Relaxed crystal structures

Y2SnTe7 (I4/mmm), relaxed in optB86b-vdW:
{"group": "I4/mmm", "cell": {"a": 4.334, "c": 32.66}, "sites": [["Sn", "2a", 0, 0, 0], ["Te", "2b", 0, 0, 0.5], ["Te", "8g", 0, 0.5, 0.1111], ["Y", "4e", 0, 0, 0.3125], ["Te", "4e", 0, 0, 0.2154]]}

Hf2MoTe2 (I4/mmm), relaxed in optB86b-vdW:
{"group": "I4/mmm", "cell": {"a": 3.598, "c": 17.8}, "sites": [["Mo", "2a", 0, 0, 0], ["Hf", "4e", 0, 0, 0.4151], ["Te", "4e", 0, 0, 0.1662]]}

Nb2SiTe2 (I4/mmm), relaxed in vdW-DF-cx:
{"group": "I4/mmm", "cell": {"a": 3.356, "c": 18.252}, "sites": [["Si", "2a", 0, 0, 0], ["Nb", "4e", 0, 0, 0.4221], ["Te", "4e", 0, 0, 0.1695]]}

Y2SnTe7 (Cmmm), relaxed in optB86b-vdW:
{"group": "Cmmm", "cell": {"a": 4.328, "b": 32.749, "c": 4.34}, "sites": [["Sn", "2a", 0, 0, 0], ["Te", "2c", 0.5, 0, 0.5], ["Te", "4i", 0, 0.0925, 0], ["Y", "4j", 0, 0.3792, 0.5], ["Te", "4j", 0, 0.1944, 0.5], ["Te", "4i", 0, 0.3056, 0]]}

La2SnTe7 (Cmmm), relaxed in vdW-DF-cx:
{"group": "Cmmm", "cell": {"a": 4.405, "b": 32.75, "c": 4.394}, "sites": [["Sn", "2a", 0, 0, 0], ["Te", "2c", 0.5, 0, 0.5], ["Te", "4i", 0, 0.0919, 0], ["La", "4j", 0, 0.3829, 0.5], ["Te", "4j", 0, 0.1949, 0.5], ["Te", "4i", 0, 0.3051, 0]]}

Y2GeTe7 (Cmmm), relaxed in optB86b-vdW:
{"group": "Cmmm", "cell": {"a": 4.273, "b": 31.856, "c": 4.335}, "sites": [["Ge", "2a", 0, 0, 0], ["Te", "2c", 0.5, 0, 0.5], ["Te", "4i", 0, 0.0892, 0], ["Y", "4j", 0, 0.3843, 0.5], ["Te", "4j", 0, 0.1931, 0.5], ["Te", "4i", 0, 0.3072, 0]]}

Y2GeTe7 (Cmm2), relaxed in vdW-DF-cx:
{"group": "Cmm2", "cell": {"a": 4.239, "b": 31.53, "c": 4.358}, "sites": [["Ge", "2a", 0, 0, 0.046], ["Te", "2b", 0, 0.5, 0.4759], ["Te", "4e", 0, 0.0891, -0.0267], ["Y", "4e", 0, 0.3846, 0.4714], ["Te", "4e", 0, 0.1932, 0.4781], ["Te", "4e", 0, 0.3073, -0.0221]]}

LaYSnTe7 (Amm2), relaxed in optB86b-vdW:
{"group": "Cm2m", "cell": {"a": 4.383, "b": 32.971, "c": 4.376}, "sites": [["Sn", "2a", 0, 0, 0], ["Te", "2b", 0.5, -0.0035, 0.5], ["Te", "2a", 0, 0.093, 0], ["Te", "2a", 0, 0.9098, 0], ["La", "2b", 0, 0.6211, 0.5], ["Y", "2b", 0, 0.3857, 0.5], ["Te", "2b", 0, 0.1985, 0.5], ["Te", "2a", 0, 0.6986, 0], ["Te", "2b", 0, 0.8109, 0.5], ["Te", "2a", 0, 0.311, 0]]}

Zr2Te3 (P63/mmc), relaxed in vdW-DF-cx:
{"group": "P6_3/mmc", "cell": {"a": 3.829, "c": 20.859}, "sites": [["Zr", "4e", 0, 0, 0.1572], ["Te", "2c", "1/3", "2/3", 0.25], ["Te", "4f", "1/3", "2/3", 0.5697]]}

La2GeTe7 (Cmm2), relaxed in vdW-DF-cx:
{"group": "Cmm2", "cell": {"a": 4.36, "b": 31.954, "c": 4.411}, "sites": [["Ge", "2a", 0, 0, 0.091], ["Te", "2b", 0, 0.5, 0.5064], ["Te", "4e", 0, 0.0884, -0.001], ["La", "4e", 0, 0.3861, 0.4984], ["Te", "4e", 0, 0.194, 0.5011], ["Te", "4e", 0, 0.3062, 0.0009]]}

Zr2MoTe2 (I4/mmm), relaxed in optB86b-vdW:
{"group": "I4/mmm", "cell": {"a": 3.638, "c": 17.685}, "sites": [["Mo", "2a", 0, 0, 0], ["Zr", "4e", 0, 0, 0.4126], ["Te", "4e", 0, 0, 0.1669]]}
